Relaxed structures from a DFT study of Cu(acac)2 adsorbed on Al-terminated θ-CuAl2(001) precovered with 5.5 C2H5 per nm²

They can include metastable forms and reference structures, such as a clean host or a free molecule. Learned potentials proposed many of the starting structures, and made any amorphous part.

A slab (Al80C30Cu31H64O4), relaxed in rev-vdW-DF2 with the first 60 atoms held:
209
Lattice="13.5152 0 0 0 13.5152 0 0 0 27.5" pbc="T T F"
Al 2.275 0.068 6
Al 5.474 0.428 6
Al 13.447 2.275 6
Al 3.131 2.635 6
Al 7.681 2.771 6
Al 10.88 3.131 6
Al 5.338 4.978 6
Al 8.537 5.338 6
Al 13.087 5.474 6
Al 2.771 5.834 6
Al 10.744 7.681 6
Al 0.428 8.041 6
Al 4.978 8.177 6
Al 8.177 8.537 6
Al 2.635 10.384 6
Al 5.834 10.744 6
Al 10.384 10.88 6
Al 0.068 11.24 6
Al 8.041 13.087 6
Al 11.24 13.447 6
Cu 0 0 7.218
Cu 9.461 1.352 7.218
Cu 5.406 2.703 7.218
Cu 1.352 4.055 7.218
Cu 10.812 5.406 7.218
Cu 6.758 6.758 7.218
Cu 2.703 8.109 7.218
Cu 12.164 9.461 7.218
Cu 8.109 10.812 7.218
Cu 4.055 12.164 7.218
Al 3.987 0.924 8.435
Al 7.186 1.284 8.435
Al 11.736 1.419 8.435
Al 1.419 1.779 8.435
Al 9.393 3.627 8.435
Al 12.591 3.987 8.435
Al 3.627 4.122 8.435
Al 6.826 4.482 8.435
Al 1.284 6.33 8.435
Al 4.482 6.69 8.435
Al 9.033 6.826 8.435
Al 12.232 7.186 8.435
Al 6.69 9.033 8.435
Al 9.889 9.393 8.435
Al 0.924 9.529 8.435
Al 4.122 9.889 8.435
Al 12.096 11.736 8.435
Al 1.779 12.096 8.435
Al 6.33 12.232 8.435
Al 9.529 12.591 8.435
Cu 0 0 9.653
Cu 9.461 1.352 9.653
Cu 5.406 2.703 9.653
Cu 1.352 4.055 9.653
Cu 10.812 5.406 9.653
Cu 6.758 6.758 9.653
Cu 2.703 8.109 9.653
Cu 12.164 9.461 9.653
Cu 8.109 10.812 9.653
Cu 4.055 12.164 9.653
Al 11.224 13.424 10.749
Al 2.271 0.06 10.824
Al 13.498 2.283 10.841
Al 10.907 3.147 10.796
Al 5.392 4.948 10.824
Al 8.507 5.327 10.828
Al 2.737 5.8 10.802
Al 10.784 7.695 10.806
Al 0.407 7.966 10.815
Al 8.158 8.609 10.806
Al 2.673 10.381 10.791
Al 10.373 10.876 10.829
Al 0.129 11.243 10.791
Al 5.52 0.38 10.871
Al 3.104 2.658 10.869
Al 7.668 2.762 10.872
Al 13.095 5.43 10.945
Al 4.98 8.281 10.889
Al 8.098 13.117 10.958
Al 5.889 10.816 11.068
Cu 9.519 1.4 12.07
Cu 5.367 2.67 12.118
Cu 10.848 5.395 12.149
Cu 6.748 6.894 12.139
Cu 2.679 8.052 12.073
Cu 12.169 9.442 12.131
Cu 0.057 13.493 12.099
Cu 1.355 4.081 12.235
Cu 8.17 10.951 12.202
Cu 4.041 12.14 12.157
Al 11.814 1.621 12.942
Al 4.321 6.324 12.871
Al 9.146 7.151 12.896
Al 0.969 9.698 12.919
Al 11.921 11.887 12.902
Al 3.792 0.962 12.965
Al 7.316 1.478 13.277
Al 9.512 3.588 13.295
Al 1.175 1.816 13.364
Al 3.688 9.985 13.363
Al 6.321 12.413 13.418
Al 1.353 6.373 13.463
Al 12.208 7.272 13.508
Al 7.363 9.005 13.508
Al 10.102 9.807 13.456
Al 3.539 3.702 13.611
Al 12.686 4.149 13.596
Al 1.869 12.381 13.572
Al 9.449 12.832 13.553
O 7.743 4.059 13.959
Al 6.572 5.431 14.083
Cu 10.314 5.704 14.444
C 7.83 2.822 14.813
H 5.183 8.588 14.848
H 3.506 8.175 14.944
H 4.864 0.006 15.085
C 4.195 9.022 15.07
C 9.333 2.804 15.199
H 8.038 10.496 15.194
H 4.656 11.803 15.237
H 12.792 13.512 15.209
C 0.797 1.564 15.305
H 12.144 11.502 15.334
C 5.434 12.585 15.275
H 9.672 1.786 15.396
O 12.824 4.302 15.425
C 1.735 6.615 15.449
O 11.627 7.111 15.418
C 7.29 9.716 15.384
H 12.698 9.821 15.379
C 10.523 10.052 15.405
H 6.342 10.264 15.435
H 8.245 0.375 15.537
H 1.631 8.81 15.504
H 2.323 10.921 15.458
C 1.768 11.87 15.545
C 8.947 13.041 15.515
H 1.658 0.976 15.638
H 12.165 1.604 15.618
H 5.831 3.038 15.576
C 3.341 3.682 15.628
H 2.817 6.492 15.614
H 0.92 2.556 15.741
H 2.292 3.992 15.747
H 6.532 7.245 15.653
H 0.722 11.544 15.665
H 8.298 12.175 15.706
C 13.021 0.921 15.767
H 10.322 9.05 15.796
C 11.926 10.504 15.763
H 3.918 4.565 15.931
C 6.547 6.177 15.92
H 9.786 10.714 15.871
H 4.055 1.618 16.036
C 6.852 2.905 15.96
H 1.269 5.776 15.984
H 0.164 8.015 16.036
C 1.254 7.932 16.053
O 9.702 4.958 16.164
C 9.645 3.702 16.304
H 7.577 5.989 16.274
H 6.865 1.96 16.524
C 4.148 9.485 16.527
H 10.613 0.503 16.578
C 3.661 2.503 16.562
H 8.339 8.252 16.64
H 7.066 3.726 16.662
C 12.895 4.605 16.683
C 11.786 6.892 16.702
C 7.605 9.065 16.73
H 4.843 10.304 16.749
C 6.001 12.66 16.694
H 3.172 13.12 16.695
C 9.913 13.183 16.696
H 6.651 0.016 16.843
H 13.027 0.636 16.838
H 4.551 6.312 16.815
H 3.147 9.827 16.819
H 10.526 12.287 16.85
C 2.235 12.566 16.828
H 12.099 10.622 16.851
H 6.594 11.773 16.961
H 2.771 2.158 17.108
C 5.567 5.979 17.076
H 1.573 8.051 17.105
H 6.712 8.641 17.207
H 4.404 8.651 17.202
H 1.486 13.269 17.216
H 4.411 2.777 17.321
C 12.418 5.782 17.257
H 5.494 4.932 17.407
H 8.023 9.81 17.432
H 5.184 12.735 17.433
H 13.129 2.608 17.494
H 1.087 3.588 17.513
H 10.1 7.908 17.542
C 13.509 3.623 17.649
H 11.585 8.87 17.559
H 2.411 11.824 17.628
H 9.356 13.355 17.637
H 10.696 2.436 17.677
C 9.868 3.161 17.688
C 11.189 7.856 17.686
H 8.979 2.601 18.02
H 5.877 6.568 17.958
H 12.504 5.816 18.341
H 10.09 3.972 18.394
H 13.31 3.928 18.683
H 11.384 7.526 18.713

A slab (Al80C30Cu31H64O4, net moment 1 μB), relaxed in rev-vdW-DF2 with the first 60 atoms held:
209
Lattice="13.5152 0 0 0 13.5152 0 0 0 27.5" pbc="T T F"
Al 2.275 0.068 6
Al 5.474 0.428 6
Al 13.447 2.275 6
Al 3.131 2.635 6
Al 7.681 2.771 6
Al 10.88 3.131 6
Al 5.338 4.978 6
Al 8.537 5.338 6
Al 13.087 5.474 6
Al 2.771 5.834 6
Al 10.744 7.681 6
Al 0.428 8.041 6
Al 4.978 8.177 6
Al 8.177 8.537 6
Al 2.635 10.384 6
Al 5.834 10.744 6
Al 10.384 10.88 6
Al 0.068 11.24 6
Al 8.041 13.087 6
Al 11.24 13.447 6
Cu 0 0 7.218
Cu 9.461 1.352 7.218
Cu 5.406 2.703 7.218
Cu 1.352 4.055 7.218
Cu 10.812 5.406 7.218
Cu 6.758 6.758 7.218
Cu 2.703 8.109 7.218
Cu 12.164 9.461 7.218
Cu 8.109 10.812 7.218
Cu 4.055 12.164 7.218
Al 3.987 0.924 8.435
Al 7.186 1.284 8.435
Al 11.736 1.419 8.435
Al 1.419 1.779 8.435
Al 9.393 3.627 8.435
Al 12.591 3.987 8.435
Al 3.627 4.122 8.435
Al 6.826 4.482 8.435
Al 1.284 6.33 8.435
Al 4.482 6.69 8.435
Al 9.033 6.826 8.435
Al 12.232 7.186 8.435
Al 6.69 9.033 8.435
Al 9.889 9.393 8.435
Al 0.924 9.529 8.435
Al 4.122 9.889 8.435
Al 12.096 11.736 8.435
Al 1.779 12.096 8.435
Al 6.33 12.232 8.435
Al 9.529 12.591 8.435
Cu 0 0 9.653
Cu 9.461 1.352 9.653
Cu 5.406 2.703 9.653
Cu 1.352 4.055 9.653
Cu 10.812 5.406 9.653
Cu 6.758 6.758 9.653
Cu 2.703 8.109 9.653
Cu 12.164 9.461 9.653
Cu 8.109 10.812 9.653
Cu 4.055 12.164 9.653
Al 2.811 5.797 10.733
Al 10.387 10.96 10.737
Al 5.542 0.385 10.809
Al 13.365 2.269 10.753
Al 10.814 3.136 10.837
Al 5.39 4.975 10.841
Al 8.505 5.292 10.844
Al 13.067 5.476 10.819
Al 10.739 7.668 10.845
Al 0.398 8.002 10.795
Al 2.644 10.386 10.786
Al 0.095 11.247 10.791
Al 2.263 0.032 10.851
Al 3.139 2.632 10.86
Al 7.693 2.775 10.894
Al 4.982 8.246 10.874
Al 8.121 8.566 10.872
Al 8.111 13.059 10.912
Al 11.254 13.504 10.866
Al 5.825 10.77 11.009
Cu 1.373 4.044 12.099
Cu 2.657 8.117 12.057
Cu 12.18 9.44 12.087
Cu 13.512 13.46 12.127
Cu 9.516 1.334 12.181
Cu 5.392 2.757 12.179
Cu 10.823 5.375 12.153
Cu 6.718 6.81 12.201
Cu 8.059 10.847 12.215
Cu 4.013 12.127 12.151
Al 4.237 6.488 12.945
Al 3.942 0.925 13.018
Al 7.146 1.16 12.996
Al 1.414 1.743 13.005
Al 12.614 3.764 12.984
Al 1.155 6.353 12.971
Al 9.104 6.856 13.015
Al 9.97 9.442 13.031
Al 0.911 9.745 12.959
Al 11.835 11.763 12.966
Al 12.077 7.245 13.427
Al 3.576 10.013 13.391
Al 11.763 1.109 13.541
Al 9.975 3.399 13.477
Al 6.153 4.709 13.527
Al 6.18 12.2 13.495
Al 3.41 3.868 13.583
Al 7.381 8.868 13.646
Al 1.834 12.398 13.566
Al 9.247 12.691 13.566
H 4.77 8.485 14.985
C 4.006 9.254 15.197
H 2.267 7.911 15.277
C 9.528 3.348 15.424
C 12.146 7.382 15.44
H 0.087 9.023 15.367
C 12.153 0.916 15.521
H 8.453 3.136 15.532
C 6.465 4.785 15.504
H 4.593 12.075 15.507
C 5.658 12.354 15.458
H 12.788 0.017 15.609
H 5.213 0.992 15.554
H 0.299 2.345 15.619
C 3.016 3.605 15.552
H 1.064 4.604 15.602
C 1.771 12.228 15.576
C 9.132 12.582 15.58
H 2.624 2.586 15.702
H 7.538 4.957 15.658
C 7.415 9.111 15.654
H 10.038 2.441 15.789
H 12.8 6.554 15.772
H 5.892 6.875 15.765
H 11.968 9.535 15.796
H 4.49 9.998 15.846
H 7.698 10.169 15.778
H 9.969 10.572 15.781
H 2.415 11.355 15.786
H 0.745 11.867 15.791
H 8.103 12.305 15.847
H 6.243 3.794 15.94
H 9.517 5.499 15.867
H 11.154 7.185 15.875
C 2.836 8.596 15.931
C 12.697 8.721 15.927
H 9.286 0.08 15.99
H 6.875 0.594 16.013
H 2.411 5.664 16.042
H 11.154 11.858 16.047
C 5.834 0.234 16.069
H 11.23 0.697 16.077
C 12.864 2.121 16.136
H 12.256 3.035 16.074
H 3.974 3.634 16.099
C 2.034 4.632 16.128
H 9.428 8.37 16.115
H 6.404 9.018 16.073
H 6.196 11.605 16.058
H 11.038 4.704 16.247
H 4.595 5.741 16.158
C 5.682 5.892 16.212
C 10.1 11.582 16.209
H 3.161 0.232 16.313
C 9.946 4.562 16.256
H 8.153 7.159 16.33
H 2.128 9.343 16.318
H 1.464 0.699 16.444
C 8.386 8.228 16.439
C 2.152 13.364 16.524
H 3.193 8.003 16.789
H 12.989 8.694 16.988
H 5.534 0.258 17.132
H 13.114 1.966 17.201
H 1.819 4.455 17.197
H 9.634 4.473 17.311
H 5.953 5.964 17.279
H 9.949 11.482 17.299
H 8.352 8.456 17.522
H 2.141 13.02 17.573
H 12.884 12.909 17.898
H 5.352 11.28 18.145
H 6.527 10.003 18.618
H 11.047 7.255 18.69
H 3.688 5.182 18.766
C 5.596 10.514 18.895
C 12.642 12.595 18.924
C 4.438 9.557 19.035
O 3.281 10.1 19.005
O 0.76 10.902 19
C 13.023 11.146 19.104
H 11.575 12.771 19.107
H 5.727 7.854 19.209
C 4.689 8.186 19.211
Cu 1.596 9.179 19.22
C 12.026 10.187 19.345
C 3.688 7.222 19.412
O 2.431 7.454 19.435
H 10.993 10.527 19.395
O 13.428 8.263 19.461
C 12.273 8.813 19.479
C 4.067 5.775 19.613
C 11.116 7.855 19.613
H 13.244 13.216 19.603
H 5.151 5.633 19.693
H 10.162 8.374 19.769
H 5.748 11.032 19.855
H 11.304 7.158 20.441
H 3.575 5.394 20.519

A slab (Al80C30Cu31H64O4), relaxed in rev-vdW-DF2 with the first 60 atoms held:
209
Lattice="13.5152 0 0 0 13.5152 0 0 0 27.5" pbc="T T F"
Al 2.275 0.068 6
Al 5.474 0.428 6
Al 13.447 2.275 6
Al 3.131 2.635 6
Al 7.681 2.771 6
Al 10.88 3.131 6
Al 5.338 4.978 6
Al 8.537 5.338 6
Al 13.087 5.474 6
Al 2.771 5.834 6
Al 10.744 7.681 6
Al 0.428 8.041 6
Al 4.978 8.177 6
Al 8.177 8.537 6
Al 2.635 10.384 6
Al 5.834 10.744 6
Al 10.384 10.88 6
Al 0.068 11.24 6
Al 8.041 13.087 6
Al 11.24 13.447 6
Cu 0 0 7.218
Cu 9.461 1.352 7.218
Cu 5.406 2.703 7.218
Cu 1.352 4.055 7.218
Cu 10.812 5.406 7.218
Cu 6.758 6.758 7.218
Cu 2.703 8.109 7.218
Cu 12.164 9.461 7.218
Cu 8.109 10.812 7.218
Cu 4.055 12.164 7.218
Al 3.987 0.924 8.435
Al 7.186 1.284 8.435
Al 11.736 1.419 8.435
Al 1.419 1.779 8.435
Al 9.393 3.627 8.435
Al 12.591 3.987 8.435
Al 3.627 4.122 8.435
Al 6.826 4.482 8.435
Al 1.284 6.33 8.435
Al 4.482 6.69 8.435
Al 9.033 6.826 8.435
Al 12.232 7.186 8.435
Al 6.69 9.033 8.435
Al 9.889 9.393 8.435
Al 0.924 9.529 8.435
Al 4.122 9.889 8.435
Al 12.096 11.736 8.435
Al 1.779 12.096 8.435
Al 6.33 12.232 8.435
Al 9.529 12.591 8.435
Cu 0 0 9.653
Cu 9.461 1.352 9.653
Cu 5.406 2.703 9.653
Cu 1.352 4.055 9.653
Cu 10.812 5.406 9.653
Cu 6.758 6.758 9.653
Cu 2.703 8.109 9.653
Cu 12.164 9.461 9.653
Cu 8.109 10.812 9.653
Cu 4.055 12.164 9.653
Al 2.282 0.113 10.748
Al 5.589 0.371 10.713
Al 5.319 4.988 10.734
Al 0.439 7.997 10.722
Al 5.026 8.272 10.742
Al 13.486 2.299 10.817
Al 3.119 2.688 10.836
Al 10.858 3.152 10.82
Al 13.12 5.423 10.843
Al 10.713 7.701 10.825
Al 7.694 2.813 10.859
Al 8.526 5.293 10.866
Al 2.745 5.808 10.868
Al 2.566 10.391 10.854
Al 5.892 10.838 10.944
Al 10.377 10.874 10.891
Al 0.045 11.215 10.885
Al 8.181 13.041 10.946
Al 11.217 13.422 10.851
Al 8.125 8.614 10.956
Cu 5.394 2.749 12.062
Cu 6.796 6.789 12.099
Cu 2.705 8.056 12.071
Cu 12.191 9.435 12.101
Cu 4.038 12.177 12.112
Cu 9.465 1.436 12.168
Cu 1.388 4.062 12.227
Cu 10.87 5.385 12.177
Cu 0.044 13.453 12.152
Cu 8.069 10.825 12.286
Al 3.891 1.01 12.878
Al 7.008 1.141 12.903
Al 11.881 1.725 12.917
Al 4.469 6.555 12.871
Al 9.12 6.928 12.927
Al 12.586 7.105 12.908
Al 4.213 9.833 12.917
Al 6.337 4.655 13.29
Al 0.861 9.102 13.296
Al 10.008 9.584 13.335
Al 3.6 3.877 13.447
Al 12.276 11.603 13.373
Al 6.637 8.923 13.477
Al 2.046 12.669 13.473
Al 1.349 1.901 13.554
Al 10.032 3.519 13.63
Al 12.808 4.407 13.574
Al 6.205 12.144 13.6
Al 1.66 6.257 13.659
Al 9.015 12.962 13.697
O 10.547 12.048 14.061
Cu 13.059 0.247 14.446
C 9.449 7.684 14.803
C 10.598 10.807 14.909
H 7.996 2.106 15.146
H 8.055 4.493 15.098
H 8.666 6.962 15.125
H 2.459 9.653 15.134
C 6.955 4.536 15.168
H 3.724 6.153 15.16
H 9.014 8.625 15.165
C 1.356 9.625 15.164
H 11.076 6.351 15.277
H 11.55 8.054 15.29
H 1.046 10.663 15.301
C 12.094 10.816 15.279
O 2.24 12.499 15.256
O 1.042 1.647 15.434
H 5.273 2.001 15.37
C 3.651 3.426 15.422
C 2.715 6.516 15.43
H 2.819 7.609 15.371
H 4.73 11.284 15.405
H 4.763 13.017 15.402
C 13.327 4.491 15.536
H 0.907 4.618 15.508
C 10.733 7.358 15.539
C 6.572 9.057 15.512
H 12.399 9.804 15.548
C 5.422 12.136 15.49
C 8.682 0.086 15.58
H 6.718 0.946 15.561
H 3.688 1.25 15.564
C 10.231 3.25 15.648
H 6.65 3.567 15.582
H 6.678 6.645 15.644
H 6.85 10.114 15.623
H 10.116 2.161 15.748
H 11.314 3.408 15.713
H 13.196 3.419 15.742
H 4.393 9.257 15.652
C 7.747 1.249 15.792
H 2.633 3.508 15.825
H 8.623 10.757 15.844
H 9.706 0.311 15.933
C 4.296 2.121 15.852
H 4.216 4.259 15.862
H 0.545 7.777 16.041
H 7.348 8.49 16.042
C 6.555 5.662 16.113
C 9.684 10.784 16.121
C 5.238 8.832 16.22
H 8.331 12.765 16.188
O 12.521 13.007 16.164
H 5.013 7.766 16.348
C 0.884 8.773 16.349
H 5.499 5.585 16.412
C 12.355 11.77 16.364
C 2.253 12.625 16.542
H 12.909 6.375 16.57
H 10.601 7.39 16.636
C 1.242 1.412 16.706
H 9.547 5.047 16.735
C 12.773 5.295 16.706
H 9.905 9.855 16.673
H 7.737 1.631 16.83
C 9.572 3.951 16.84
H 9.835 11.623 16.816
H 4.456 2.052 16.945
H 11.707 5.122 16.871
C 2.486 6.121 16.894
H 0.053 9.234 16.895
H 3.399 10.821 16.86
C 6.037 12.147 16.895
H 8.54 3.623 17.003
H 7.15 5.656 17.045
H 6.818 11.387 17.046
H 2.583 5.041 17.059
H 1.689 8.62 17.084
C 1.833 0.256 17.216
H 5.227 9.295 17.224
H 6.473 13.12 17.15
H 1.509 6.423 17.281
C 2.674 11.452 17.381
H 1.127 3.405 17.524
H 3.247 6.604 17.537
H 13.142 2.472 17.626
H 13.283 5.031 17.649
H 1.801 10.823 17.61
C 0.725 2.401 17.708
H 5.267 11.947 17.659
H 10.13 3.731 17.769
C 12.364 11.359 17.817
H 12.101 10.306 17.971
H 1.918 0.215 18.301
H 13.35 11.564 18.262
H 3.093 11.795 18.336
H 11.642 11.995 18.353
H 0.981 2.091 18.727

A slab (Al80C30Cu31H64O4, net moment 1 μB), relaxed in rev-vdW-DF2 with the first 60 atoms held:
209
Lattice="13.5152 0 0 0 13.5152 0 0 0 27.5" pbc="T T F"
Al 2.275 0.068 6
Al 5.474 0.428 6
Al 13.447 2.275 6
Al 3.131 2.635 6
Al 7.681 2.771 6
Al 10.88 3.131 6
Al 5.338 4.978 6
Al 8.537 5.338 6
Al 13.087 5.474 6
Al 2.771 5.834 6
Al 10.744 7.681 6
Al 0.428 8.041 6
Al 4.978 8.177 6
Al 8.177 8.537 6
Al 2.635 10.384 6
Al 5.834 10.744 6
Al 10.384 10.88 6
Al 0.068 11.24 6
Al 8.041 13.087 6
Al 11.24 13.447 6
Cu 0 0 7.218
Cu 9.461 1.352 7.218
Cu 5.406 2.703 7.218
Cu 1.352 4.055 7.218
Cu 10.812 5.406 7.218
Cu 6.758 6.758 7.218
Cu 2.703 8.109 7.218
Cu 12.164 9.461 7.218
Cu 8.109 10.812 7.218
Cu 4.055 12.164 7.218
Al 3.987 0.924 8.435
Al 7.186 1.284 8.435
Al 11.736 1.419 8.435
Al 1.419 1.779 8.435
Al 9.393 3.627 8.435
Al 12.591 3.987 8.435
Al 3.627 4.122 8.435
Al 6.826 4.482 8.435
Al 1.284 6.33 8.435
Al 4.482 6.69 8.435
Al 9.033 6.826 8.435
Al 12.232 7.186 8.435
Al 6.69 9.033 8.435
Al 9.889 9.393 8.435
Al 0.924 9.529 8.435
Al 4.122 9.889 8.435
Al 12.096 11.736 8.435
Al 1.779 12.096 8.435
Al 6.33 12.232 8.435
Al 9.529 12.591 8.435
Cu 0 0 9.653
Cu 9.461 1.352 9.653
Cu 5.406 2.703 9.653
Cu 1.352 4.055 9.653
Cu 10.812 5.406 9.653
Cu 6.758 6.758 9.653
Cu 2.703 8.109 9.653
Cu 12.164 9.461 9.653
Cu 8.109 10.812 9.653
Cu 4.055 12.164 9.653
Al 13.363 2.269 10.749
Al 2.811 5.798 10.737
Al 10.385 10.958 10.737
Al 2.263 0.033 10.849
Al 5.538 0.386 10.809
Al 10.814 3.135 10.828
Al 8.508 5.292 10.846
Al 13.068 5.481 10.811
Al 10.741 7.67 10.848
Al 0.399 8.007 10.79
Al 2.646 10.385 10.791
Al 0.094 11.248 10.795
Al 3.14 2.636 10.861
Al 7.693 2.775 10.895
Al 5.394 4.975 10.851
Al 4.983 8.247 10.874
Al 8.122 8.564 10.873
Al 8.104 13.058 10.906
Al 11.252 13.502 10.858
Al 5.824 10.771 11.014
Cu 1.363 4.049 12.092
Cu 2.654 8.121 12.061
Cu 12.175 9.442 12.093
Cu 13.505 13.466 12.127
Cu 9.507 1.325 12.17
Cu 5.396 2.767 12.188
Cu 10.828 5.384 12.15
Cu 6.718 6.804 12.207
Cu 8.059 10.85 12.216
Cu 4.011 12.124 12.159
Al 4.236 6.501 12.948
Al 3.941 0.929 13.015
Al 7.14 1.154 12.993
Al 1.415 1.747 12.995
Al 12.602 3.762 12.97
Al 1.135 6.362 12.967
Al 9.103 6.853 13.021
Al 9.963 9.438 13.03
Al 0.902 9.74 12.966
Al 11.825 11.769 12.963
Al 9.956 3.396 13.445
Al 3.549 10.014 13.41
Al 11.733 1.099 13.535
Al 12.072 7.258 13.459
Al 6.176 12.195 13.512
Al 3.405 3.885 13.569
Al 6.138 4.727 13.565
Al 7.368 8.867 13.634
Al 1.822 12.396 13.555
Al 9.233 12.697 13.574
H 4.756 8.494 14.993
C 4.006 9.274 15.219
H 0.256 2.441 15.441
C 9.478 3.397 15.38
H 1.016 4.671 15.404
H 2.292 7.913 15.404
H 5.218 1.011 15.521
C 12.14 0.975 15.515
H 8.403 3.17 15.473
C 2.939 3.618 15.521
C 12.131 7.383 15.475
H 0.108 8.993 15.463
H 4.58 12.1 15.515
C 5.647 12.368 15.475
H 12.768 0.076 15.638
H 2.555 2.593 15.643
C 6.374 4.77 15.561
C 7.407 9.124 15.637
C 1.752 12.278 15.57
C 9.137 12.586 15.591
H 9.463 5.572 15.653
H 10.007 10.584 15.745
H 9.998 2.519 15.802
H 7.439 4.92 15.779
H 12.771 6.542 15.802
H 11.986 9.537 15.84
H 4.522 10.023 15.836
H 7.706 10.178 15.75
H 2.401 11.416 15.806
H 0.724 11.925 15.787
H 5.859 6.863 15.906
H 11.135 7.191 15.902
H 8.112 12.308 15.868
H 9.302 0.082 16.002
H 6.871 0.609 16.001
C 12.875 2.206 16.046
H 12.241 3.107 16.015
H 6.114 3.77 15.953
C 2.863 8.637 16.012
C 12.694 8.708 15.989
C 5.827 0.259 16.058
H 11.226 0.797 16.101
H 3.864 3.657 16.122
C 1.908 4.62 16.053
C 9.863 4.665 16.14
H 2.316 5.643 16.114
H 4.486 5.766 16.1
H 9.405 8.343 16.086
H 6.397 9.05 16.061
H 6.171 11.629 16.1
H 11.166 11.887 16.056
H 10.957 4.798 16.168
C 10.117 11.584 16.202
H 3.136 0.31 16.259
H 1.438 0.786 16.342
C 5.568 5.865 16.266
H 8.108 7.167 16.348
C 8.365 8.233 16.43
H 2.15 9.388 16.38
C 2.123 13.454 16.471
H 3.247 8.089 16.891
H 5.519 0.307 17.118
H 13.222 2.083 17.085
H 1.546 4.344 17.057
H 12.947 8.668 17.063
H 9.514 4.662 17.186
H 9.959 11.448 17.288
H 5.739 5.854 17.358
H 8.346 8.486 17.506
H 2.098 13.179 17.541
H 7.814 2.479 17.84
H 13.111 12.951 18.223
H 10.707 7.888 18.311
H 7.747 0.838 18.559
C 8.083 1.87 18.717
H 9.842 13.356 18.779
C 10.348 0.79 18.95
C 9.572 1.959 18.945
O 10.019 3.144 19.12
H 2.672 4.67 19.106
H 11.801 12.11 19.102
C 12.478 12.972 19.126
C 11.735 0.769 19.166
Cu 11.874 3.635 19.317
O 11.26 5.461 19.267
C 12 6.504 19.307
C 11.248 7.811 19.267
O 12.466 1.797 19.382
H 2.532 6.446 19.355
C 13.401 6.502 19.389
H 0.399 7.463 19.413
H 11.909 8.679 19.378
O 0.216 4.14 19.473
C 0.665 5.338 19.488
H 7.557 2.299 19.582
C 2.159 5.462 19.668
H 13.148 12.901 19.994
H 10.493 7.817 20.066
H 2.402 5.319 20.733
